Relaxed structures from a DFT study of one W atom on free-standing graphene with a divacancy whose 4 rim atoms are replaced by N

They can include metastable forms and reference structures, such as a clean host or a free molecule. Learned potentials proposed many of the starting structures, and made any amorphous part.

A slab (C66N4W), relaxed in r2SCAN+rVV10:
71
Lattice="14.7285 0 0 -7.3642 12.7552 0 0 0 14" pbc="T T F"
C 3.084 3.931 6.536
C 5.538 3.9 6.53
C 1.86 4.638 6.536
C 4.314 4.614 6.488
C 6.767 4.595 6.542
C 1.837 6.044 6.488
C 4.297 6.021 6.457
C 6.755 6.007 6.532
C 0.606 6.748 6.531
C 3.064 6.733 6.458
C 5.524 6.71 6.49
C 3.047 8.14 6.49
C 5.5 8.116 6.54
C 0.594 8.159 6.543
C 4.277 8.823 6.541
C 1.822 8.854 6.533
C 6.746 0.355 6.647
C 6.769 1.769 6.622
C 3.094 2.527 6.647
C 5.538 2.483 6.594
C 8.006 2.469 6.63
C 0.64 3.944 6.648
C 8 3.883 6.601
C 9.228 4.585 6.63
C -3.067 6.021 6.646
C -0.621 6.039 6.594
C 9.215 6.006 6.622
C -1.854 6.748 6.622
C 7.981 6.716 6.596
C 10.428 6.733 6.647
C -1.867 8.169 6.63
C -0.639 8.871 6.602
C -0.645 10.285 6.631
C 1.823 10.271 6.597
C 0.592 10.985 6.623
C 0.615 12.399 6.648
C 9.223 0.342 6.68
C 4.272 0.376 6.721
C 4.311 1.797 6.656
C 9.244 1.756 6.686
C 10.49 2.445 6.734
C -1.812 3.889 6.721
C 10.464 3.869 6.685
C -0.601 4.633 6.657
C 11.678 4.595 6.678
C 7.962 8.121 6.661
C -4.317 8.159 6.68
C 6.721 8.81 6.654
C -3.104 8.885 6.686
C 9.173 8.865 6.725
C 4.267 10.227 6.655
C -3.13 10.309 6.734
C -1.884 10.998 6.685
C 3.05 10.957 6.662
C -1.862 12.412 6.679
C 3.089 12.378 6.725
C 11.742 1.722 6.842
C 1.885 1.856 6.805
C 0.663 2.562 6.805
C 6.698 10.192 6.814
C 5.476 10.898 6.814
C -4.382 11.032 6.841
C 11.696 0.289 6.862
C 12.961 2.479 6.858
C -5.6 10.275 6.861
C -4.335 12.465 6.857
N 1.873 0.476 7.041
N -0.527 1.861 7.042
N 7.887 10.893 7.049
N 5.488 12.279 7.049
W -0.001 0.001 7.543

A slab (C66N4W, net moment 1 μB), relaxed in r2SCAN+rVV10:
71
Lattice="14.7285 0 0 -7.3642 12.7552 0 0 0 14" pbc="T T F"
C 3.085 3.932 6.536
C 5.539 3.901 6.531
C 1.861 4.639 6.537
C 4.314 4.615 6.487
C 6.767 4.596 6.544
C 1.837 6.045 6.489
C 4.297 6.022 6.452
C 6.756 6.007 6.527
C 0.606 6.749 6.535
C 3.064 6.734 6.452
C 5.524 6.711 6.48
C 3.047 8.141 6.48
C 5.501 8.117 6.521
C 0.594 8.16 6.545
C 4.277 8.824 6.521
C 1.822 8.855 6.526
C 6.746 0.356 6.649
C 6.77 1.77 6.625
C 3.094 2.528 6.646
C 5.54 2.485 6.595
C 8.007 2.469 6.636
C 0.64 3.945 6.649
C 8 3.884 6.606
C 9.229 4.585 6.638
C -0.62 6.041 6.601
C 9.216 6.007 6.626
C -1.854 6.749 6.631
C 7.982 6.714 6.59
C 7.963 8.122 6.646
C -1.867 8.171 6.639
C 6.722 8.811 6.63
C -0.639 8.872 6.607
C 4.267 10.228 6.629
C -0.646 10.286 6.635
C 1.822 10.271 6.587
C 0.592 10.986 6.621
C 3.05 10.959 6.643
C 0.615 12.399 6.647
C 9.222 0.343 6.679
C 4.276 0.379 6.722
C 4.312 1.797 6.655
C 9.245 1.757 6.691
C 10.492 2.445 6.743
C -1.812 3.894 6.729
C 10.465 3.869 6.696
C -0.602 4.634 6.662
C 11.678 4.596 6.689
C -3.067 6.022 6.656
C 10.428 6.734 6.653
C -4.316 8.159 6.683
C -3.103 8.886 6.693
C 9.174 8.861 6.716
C -3.13 10.31 6.741
C -1.884 10.999 6.691
C -1.861 12.413 6.682
C 3.085 12.377 6.714
C 11.743 1.723 6.845
C 1.889 1.851 6.804
C 0.657 2.563 6.806
C 6.705 10.193 6.786
C 5.473 10.905 6.786
C -4.382 11.033 6.843
C 11.697 0.286 6.851
C 12.964 2.481 6.861
C -5.603 10.274 6.851
C -4.336 12.469 6.857
N 1.883 0.479 7.023
N -0.529 1.872 7.025
N 7.89 10.884 7.011
N 5.478 12.276 7.011
W 7.362 12.753 7.548
